Relaxed structures: amorphous As5S70Se25

A learned potential made each cell by melting and quenching, and DFT then relaxed it at 0 K.

A cell of the glass, with its volume free (As4S69Se25), relaxed in r2SCAN+rVV10:
98
Lattice="14.025 0 0 0 14.025 0 0 0 14.025" pbc="T T T"
Se 13.153 0.902 0.071
S 2.509 6.653 0.067
Se 9.194 9.844 0.056
S 4.376 1.735 0.43
S 13.712 4.285 0.635
Se 9.905 2.653 0.826
Se 1.374 9.92 1.317
S 5.42 8.027 1.364
Se 9.967 13.265 1.567
S 0.346 13.842 1.662
S 2.884 6.048 1.918
S 3.755 12.3 1.866
S 7.819 13.559 1.883
As 10.288 10.877 1.973
S 10.47 4.39 2.061
S 5.035 6.24 2.134
S 5.069 2.65 2.174
S 13.09 12.425 2.289
S 5.479 11.19 2.633
S 2.243 11.562 2.841
S 13.7 7.101 3.11
Se 4.725 9.271 3.141
S 8.465 10.429 3.254
S 5.35 1.292 3.591
S 2.057 2.389 3.58
Se 8.87 4.528 3.563
S 10.953 8.174 3.795
Se 12.183 1.407 3.873
S 12.082 6.476 4.182
Se 0.183 8.979 4.18
As 12.138 13.077 4.293
Se 3.197 0.832 4.475
S 10.018 1.516 4.601
S 12.052 9.527 4.814
S 8.67 11.788 4.774
Se 2.133 4.138 4.995
Se 7.56 7.365 5.203
S 9.805 3.386 5.275
S 14.003 4.34 5.381
S 0.013 12.463 5.402
S 6.002 5.852 5.774
S 6.502 9.212 5.827
Se 5.408 12.411 5.799
S 9.527 10.837 6.36
Se 2.882 9.999 6.616
S 3.37 12.145 6.641
S 13.375 2.922 6.696
S 13.122 12.044 7.241
S 7.951 0.29 7.263
S 12.354 7.22 7.485
As 7.579 10.19 7.539
S 6.089 13.636 7.645
S 10.787 5.968 7.662
S 5.961 5.717 7.761
S 4.202 2.185 8.135
Se 7.429 4.036 8.308
S 2.602 3.698 8.384
Se 3.986 8.963 8.42
S 8.452 8.374 8.533
Se 9.418 13.252 8.527
S 0.54 12.398 8.61
Se 13.399 3.979 8.666
S 0.656 0.403 9.002
S 11.296 4.438 9.009
S 11.199 10.068 9.179
Se 12.611 8.363 9.365
S 4.96 1.88 9.903
S 9.447 9.429 10.008
S 2.666 9.082 10.202
Se 6.551 3.579 10.342
S 9.102 0.592 10.357
S 2.287 3.789 10.359
Se 1.607 7.165 10.437
S 4.178 12.183 10.354
S 13.971 0.668 10.913
S 12.175 1.644 10.974
As 3.464 5.651 10.952
S 6.031 11.483 10.964
S 10.679 0.25 11.525
S 5.624 8.118 11.452
Se 7.621 7.169 11.596
S 3.266 13.023 12.013
S 13.076 9.586 12.33
S 5.77 9.984 12.326
S 1.749 11.765 12.475
S 10.113 11.172 12.565
Se 12.716 5.112 12.766
S 9.038 3.536 13.034
S 3.021 4.912 13.05
S 12.107 11.275 12.971
Se 6.164 1.233 13.272
S 7.273 4.422 13.637
S 11.641 6.814 13.589
S 2.626 10.231 13.642
S 7.756 6.404 13.67
S 0.504 2.624 13.869
S 13.041 8.293 13.933
Se 6.774 13.114 14.014

A cell of the glass, with its volume free (As6S71Se25), relaxed in r2SCAN+rVV10:
102
Lattice="14.2101 0 0 0 14.2101 0 0 0 14.2101" pbc="T T T"
As 6.372 6.719 0.048
Se 11.307 7.84 0.064
Se 5.99 10.287 0.058
S 3.396 5.74 0.326
Se 9.212 4.474 0.474
Se 10.898 12.474 0.635
S 2.109 0.423 0.817
S 8.706 0.86 0.978
As 6.911 2.298 0.992
Se 3.021 2.425 1.105
S 11.117 3.598 1.186
S 1.905 9.414 1.292
S 9.783 8.659 1.412
S 14.075 5.176 1.479
S 13.121 1.054 1.59
Se 6.989 10.641 2.031
S 0.63 0.106 2.184
S 7.82 4.038 2.152
As 11.91 5.42 2.266
S 3.468 8.39 2.332
S 2.999 6.49 2.394
S 1.395 11.037 2.363
S 5.811 1.079 2.57
S 9.488 0.967 2.839
S 4.212 2.3 2.965
Se 13.528 10.655 3.224
S 6.516 8.781 3.259
S 10.708 8.778 3.269
S 8.661 13.521 3.87
Se 4.587 12.094 3.974
As 13.616 2.968 4.344
S 12.229 4.731 4.42
S 0.628 7.418 4.437
Se 1.574 4.059 4.501
S 9.52 7.669 4.478
S 10.189 12.415 4.458
S 2.7 13.084 4.654
Se 7.822 9.036 4.988
S 6.838 5.549 5.334
S 4.896 6.122 5.296
S 13.452 11.282 5.279
S 1.456 5.93 5.625
S 13.252 8.016 5.622
S 3.165 0.476 5.797
Se 6.789 2.073 5.792
S 5.182 11.012 5.785
S 3.7 9.541 6.039
S 9.997 0.975 6.303
S 10.755 13.381 6.394
S 13.248 2.234 6.49
S 13.974 9.653 6.551
Se 4.526 7.726 6.884
S 7.971 0.758 7.017
Se 7.144 4.15 7.015
S 14.176 3.558 7.714
S 10.619 8.338 7.785
Se 3.076 14.121 7.933
S 12.883 5.139 8.022
S 9.647 6.523 8.01
S 6.861 10.976 8.265
S 7.691 6.796 8.378
S 5.192 13.974 8.72
S 4.553 5.24 8.911
S 3.923 3.213 9.052
S 1.529 6.119 9.542
S 5.544 12.154 9.48
Se 0.67 8.083 9.594
S 11.09 9.043 9.661
S 9.095 14.042 9.765
Se 7.733 1.726 9.938
Se 7.814 9.854 9.861
Se 12.393 0.994 10.046
S 9.914 10.679 9.974
Se 12.373 5.274 10.167
S 3.476 6.226 10.317
As 2.313 11.436 10.32
S 10.647 3.895 10.448
Se 7.151 6.079 10.677
S 0.973 2.994 10.799
Se 0.314 0.786 10.935
S 4.261 2.564 10.894
Se 0.058 11.702 11.242
S 11.316 2.317 11.525
S 3.206 13.114 11.575
S 8.681 7.271 11.69
S 9.516 13.65 11.694
S 13.931 8.19 11.751
S 3.072 9.955 11.855
S 2.486 3.157 12.042
S 7.61 1.728 12.142
S 6.366 0.218 12.627
Se 7.806 12.58 12.558
S 0.793 7.011 12.925
S 6.672 5.006 12.999
S 7.646 8.341 13.127
S 11.484 11.013 13.319
As 2.893 11.685 13.328
S 0.621 11.821 13.381
Se 13.943 5.032 13.509
S 4.2 7.286 13.602
Se 12.193 0.107 14.068
S 12.675 9.599 14.202

A cell of the glass, with its volume free (As4S69Se25), relaxed in r2SCAN+rVV10:
98
Lattice="13.9239 0 0 0 13.9239 0 0 0 13.9239" pbc="T T T"
Se 0.893 3.636 0.148
S 6.953 11.57 0.212
Se 5.976 5.919 0.371
S 6.156 13.372 0.843
S 1.532 10.528 1.017
S 3.149 11.809 1.109
Se 11.477 4.675 1.328
S 2.105 13.534 1.343
Se 12.153 8.858 1.443
Se 9.176 1.838 1.638
S 10.897 10.649 1.819
Se 2.41 3.626 1.925
S 6.581 7.407 2.018
S 9.886 6.028 2.163
S 9.57 13.667 2.367
S 5.854 2.505 2.571
S 3.471 8.22 2.764
S 7.898 2.895 3.039
S 1.751 7.171 2.98
Se 9.176 10.142 2.999
S 11.89 3.453 3.12
Se 12.838 0.157 3.628
Se 5.209 7.013 3.64
S 1.158 2.967 3.651
Se 10.959 6.977 3.815
S 13.675 12 3.837
S 13.576 4.278 3.992
S 5.34 11.064 4.144
S 10.69 13.857 4.052
S 0.519 8.306 4.214
Se 3.404 13.81 4.283
S 5.029 2.863 4.373
Se 7.076 0.01 4.711
S 3.55 11.691 4.909
S 9.777 10.471 5.202
S 9.931 5.698 5.391
S 11.659 9.789 5.367
S 6.731 11.845 5.417
S 13.013 11.346 5.643
As 5.088 0.954 5.691
S 0.692 7.734 6.143
S 8.493 6.821 6.163
S 1.491 1.425 6.584
S 11.022 2.39 6.567
S 13.149 6.256 6.569
S 2.831 5.497 6.759
S 5.977 4.79 7.178
Se 4.01 8.728 7.176
S 4.075 4.049 7.499
S 0.297 2.767 7.632
S 2.246 10.284 7.624
Se 9.672 3.665 7.72
S 9.315 13.208 7.693
S 12.455 1.77 7.923
S 1.855 13.806 7.878
S 3.294 6.998 8.183
Se 9.243 7.752 8.157
S 12.426 6.887 8.345
S 8.121 2.149 8.455
S 7.244 8.496 8.5
S 9.072 11.454 8.527
Se 5.193 13.253 8.52
Se 12.522 12.504 8.79
Se 11.265 10.608 8.911
S 6.767 5.238 9.037
S 1.128 9.399 9.004
S 3.377 0.445 9.141
S 9.118 0.676 9.34
S 5.07 11.25 9.521
S 6.289 7.093 9.725
S 13.735 6.207 9.819
S 13.202 4.323 10.388
S 13.328 13.455 10.689
S 2.166 9.356 10.797
S 6.492 10.889 10.937
S 12.151 1.048 11.362
S 10.075 3.819 11.398
S 2.965 5.675 11.415
Se 11.645 8.496 11.502
Se 2.27 11.426 11.545
Se 8.745 5.499 11.725
As 9.616 9.748 11.669
Se 5.108 0.754 11.792
Se 4.504 4.202 11.876
S 11.974 4.39 12.034
Se 3.4 2.158 12.515
S 10.886 11.407 12.466
S 9.709 13.146 12.68
S 5.686 10.623 12.857
S 11.28 0.424 13.131
As 0.459 11.376 13.136
S 2.43 6.555 13.208
S 6.654 0.864 13.379
S 1.062 13.607 13.486
S 8.989 8.588 13.59
S 0.596 5.818 13.711
As 10.943 7.514 13.653
Se 7.824 4.633 13.835

A cell of the glass, with its volume free (As6S71Se25), relaxed in r2SCAN+rVV10:
102
Lattice="14.1693 0 0 0 14.1693 0 0 0 14.1693" pbc="T T T"
S 9.6 10.796 0.247
S 10.914 0.922 0.664
S 2.442 3.669 0.738
S 0.977 5.031 0.803
S 12.114 6.003 0.795
Se 7.21 3.261 0.854
S 5.951 5.181 1.012
S 9.015 0.366 1.176
As 13.823 9.247 1.223
Se 6.174 12.754 1.245
S 1.834 8.351 1.315
Se 5.642 8.797 1.462
Se 0.721 0.117 1.625
As 10.963 7.765 1.728
S 11.377 2.536 1.843
S 9.145 6.427 2
Se 4.42 1.725 2.598
As 0.189 2.133 2.849
S 6.479 2.563 2.772
S 3.079 3.45 2.758
S 7.421 9.173 2.768
S 13.857 10.632 3.003
Se 5.005 11.896 3.112
Se 1.837 11.207 3.204
Se 11.229 12.733 3.219
S 10.589 10.59 3.307
Se 9.232 13.913 3.343
S 8.134 7.405 3.483
S 12.225 1.747 3.558
S 13.09 5.958 4.143
S 4.534 6.992 4.077
As 1.379 8.241 4.622
S 1.339 1.336 4.693
S 9.628 3.55 4.827
S 4.819 5.144 4.848
S 5.54 13.23 4.771
S 11.295 9.837 5.059
S 0.614 6.165 5.298
S 11.429 6.246 5.34
S 3.478 8.069 5.485
As 1.78 11.546 5.639
S 7.049 11.986 5.577
S 13.933 12.638 5.677
Se 7.71 3.352 5.945
S 0.153 0.445 6.091
S 10.968 4.409 6.131
Se 6.533 5.32 6.296
S 0.822 9.618 6.36
Se 9.716 10.218 6.564
S 10.37 13.797 6.62
Se 3.996 2.586 7.008
S 8.571 0.377 7.12
S 6.729 11.818 7.553
S 4.937 10.75 7.842
Se 10.654 11.943 7.828
S 5.075 0.965 7.938
Se 3.242 13.773 8.233
S 8.849 7.274 8.286
S 13.05 7.789 8.266
S 4.272 6.032 8.452
Se 8.834 2.056 8.614
Se 0.633 6.505 8.584
Se 3.238 4.11 8.72
S 4.08 12.009 9.21
S 13.137 13.911 9.242
S 13.881 1.614 9.331
Se 7.862 5.553 9.291
S 13.888 10.837 9.377
S 11.78 6.819 9.645
S 10.158 8.018 9.695
S 0.551 12.599 9.859
Se 5.767 6.355 10.032
S 2.773 8.866 9.993
S 10.22 1.089 10.074
As 11.208 3.107 10.301
S 7.23 13.663 10.5
Se 1.432 7.142 10.669
S 12.745 10.171 10.988
S 13.237 2.443 11.108
S 9.604 11.502 11.245
S 7.574 11.852 11.334
S 6.027 2.53 11.385
Se 2.534 2.192 11.614
S 4.009 9.097 11.567
Se 7.36 0.988 12.198
S 10.281 3.56 12.342
S 10.276 5.593 12.284
S 14.121 9.549 12.349
S 4.484 12.457 12.445
S 1.674 0.331 12.511
S 4.424 2.831 12.605
S 12.116 6.258 12.943
Se 3.158 10.669 12.911
S 7.283 7.264 13.071
S 10.409 12.062 13.068
S 5.77 5.869 13.304
S 6.428 9.063 13.61
S 0.098 0.7 13.736
Se 10.516 8.836 13.758
S 14.066 10.927 13.914
S 1.702 6.839 14.138
S 4.474 13.501 14.146

A cell of the glass, with its volume free (As4S69Se25), relaxed in r2SCAN+rVV10:
98
Lattice="14.083 0 0 0 14.083 0 0 0 14.083" pbc="T T T"
S 1.401 10.063 0.002
Se 8.168 7.397 0.157
S 6.661 0.351 0.356
S 4.736 3.952 0.62
S 10.118 10.416 0.56
S 3.04 0.011 0.742
S 13.176 2.156 0.857
S 0.259 5.038 1.24
S 6.539 4.483 1.421
Se 9.862 6.319 1.53
S 7.331 8.757 1.609
As 14.006 10.415 1.651
S 2.1 5.68 1.833
S 4.061 8.507 1.999
S 3.283 4.02 2.122
S 7.476 2.845 2.243
Se 6.025 13.517 2.274
As 4.187 1.105 2.39
S 5.799 7.669 2.543
S 0.438 8.389 2.541
S 10.499 10.84 2.501
S 3.134 11.575 2.625
S 11.545 12.633 2.627
S 1.129 11.773 3.032
S 10.093 14.054 2.952
Se 13.248 1.931 3.083
S 8.814 6.246 3.424
S 3.892 9.955 3.543
Se 11.229 3.03 3.709
S 2.419 0.593 3.827
S 12.989 8.388 3.902
Se 7.426 3.15 4.436
S 9.626 7.752 4.666
S 11.784 4.865 4.829
S 8.319 9.248 4.894
S 10.1 0.187 5.006
S 3.01 6.595 4.999
S 2.3 2.062 5.232
S 5.694 12.581 5.163
S 5.718 2.071 5.298
S 1.035 6.089 5.288
Se 9.282 12.379 5.694
S 11.307 11.345 5.929
As 13.862 7.901 5.956
Se 4.178 5.093 6.114
S 1.541 9.365 6.149
S 0.616 11.143 6.117
S 4.019 11.975 6.172
Se 6.516 0.225 6.261
S 6.954 8.642 6.407
As 7.328 6.427 6.453
S 11.661 4.51 6.848
S 2.842 1.14 7.016
S 9.722 4.448 7.546
S 10.996 10.138 7.528
S 13.864 13.658 7.719
Se 5.39 6.097 7.873
Se 4.876 10.982 7.94
S 9.012 6.327 8.022
S 1.229 0.986 8.245
S 0.294 11.75 8.159
S 7.025 2.663 8.883
S 1.058 4.765 8.931
S 8.397 11.458 8.879
S 0.589 6.775 9.02
S 10.451 11.398 9.063
Se 8.034 0.669 9.334
S 5.108 2.538 9.451
S 2.242 7.879 9.502
S 4.545 12.452 9.595
Se 7.567 9.689 9.834
Se 10.047 1.333 10.271
Se 11.637 6.377 10.637
S 11.113 8.52 10.697
S 1.58 4.104 10.805
Se 3.576 11.139 11.026
S 8.598 4.546 11.099
S 6.252 7.034 11.115
S 1.337 11.598 11.217
S 2.005 8.22 11.512
Se 5.003 2.693 11.685
S 3.514 0.961 11.779
S 6.885 5.149 11.914
S 13.993 3.852 11.955
S 12.398 9.398 12.037
Se 8.03 10.164 12.193
S 8.105 12.313 12.236
Se 10.372 5.306 12.285
Se 9.684 1.649 12.592
Se 3.212 6.791 12.658
S 5.217 7.771 12.686
Se 6.097 13.189 12.725
S 1.22 11.952 13.18
Se 13.847 5.674 13.257
S 2.365 1.332 13.393
Se 10.684 13.957 13.702
S 12.854 0.421 13.968
Se 11.616 8.826 14.014

A cell of the glass, with its volume free (As6S71Se25), relaxed in r2SCAN+rVV10:
102
Lattice="14.2613 0 0 0 14.2613 0 0 0 14.2613" pbc="T T T"
As 11.259 2.001 0.047
S 10.191 5.091 0.043
S 6.086 9.477 0.13
Se 6.746 4.78 0.476
S 6.819 13.678 0.662
S 10.733 6.996 0.766
Se 1.404 13.239 1.009
S 5.132 8.018 1.106
Se 11.379 10.377 1.142
S 12.86 3.144 1.244
S 1.197 8.05 1.238
S 2.589 2.12 1.506
S 5.185 12.826 1.528
S 10.288 1.115 1.912
Se 6.673 6.604 1.932
S 11.9 14.044 1.998
S 1.222 0.866 2.259
S 4.444 1.704 2.384
S 2.256 6.787 2.447
Se 0.466 9.755 2.463
Se 11.866 6.659 2.592
S 10.019 10.017 2.857
Se 2.481 10.879 2.968
S 1.047 5.278 3.142
S 9.05 11.782 3.15
Se 4.954 3.552 3.454
Se 5.594 11.961 3.55
S 8.702 4.496 3.669
Se 6.754 14.038 4.12
S 8.263 2.688 4.393
S 10.176 12.909 4.446
Se 10.646 7.243 4.541
S 6.219 8.529 4.494
S 3.145 9.52 4.585
S 0.001 5.992 4.771
S 11.382 3.645 4.932
Se 5.276 6.558 5.003
S 3.508 3.607 5.139
S 10.217 2.084 5.323
S 13.962 12.101 5.31
As 9.811 5.253 5.531
S 2.654 0.556 5.619
S 7.743 8.935 5.748
S 0.769 1.316 5.838
Se 7.395 14.124 6.295
S 3.863 2.052 6.398
Se 9.291 12.591 6.408
S 12.838 13.314 6.421
S 0.96 5.614 6.539
Se 3.158 10.611 6.488
Se 0.04 10.188 6.558
Se 5.369 11.465 6.79
S 2.072 7.291 6.98
Se 4.194 6.719 7.09
S 14.157 0.345 7.412
Se 6.678 9.694 7.578
S 6.814 3.788 7.695
S 12.2 4.266 8.131
S 7.421 5.626 8.369
S 10.996 9.207 8.382
S 10.404 1.455 8.65
S -0.001 10.958 8.58
S 10.398 3.535 8.682
S 12.434 7.892 9.044
S 5.535 1.134 9.15
As 0.962 3.242 9.112
Se 1.947 11.789 9.285
As 9.106 8.383 9.419
S 2.788 4.5 9.563
As 7.087 2.712 9.675
S 5.913 5.983 9.716
Se 13.405 4.621 9.973
S 2.837 10.006 10.262
S 13.259 13.453 10.48
S 10.419 0.864 10.613
S 8.806 10.309 10.561
S 6.055 14.077 10.725
S 1.45 1.87 10.84
Se 6.603 10.112 10.827
S 10.164 7.025 10.911
S 6.215 4.438 11.033
S 12.011 7.942 11.028
As 3.464 2.926 11.077
S 12.375 0.886 11.256
S 12.445 11.802 11.377
S 4.373 13.352 11.501
S 0.937 6.079 12.048
S 2.393 10.133 12.255
Se 6.266 8.427 12.357
S 0.42 9.582 12.518
S 2.913 6.049 12.682
S 13.599 11.254 13.001
S 3.22 4.104 13.122
Se 3.658 0.547 13.181
S 9.49 12.293 13.307
S 7.471 12.504 13.32
S 1.55 14.178 13.31
S 8.428 5.328 13.374
S 10.023 10.322 13.676
Se 13.935 5.594 13.752
S 14.197 3.327 14.002
S 12.319 -0.001 14.207
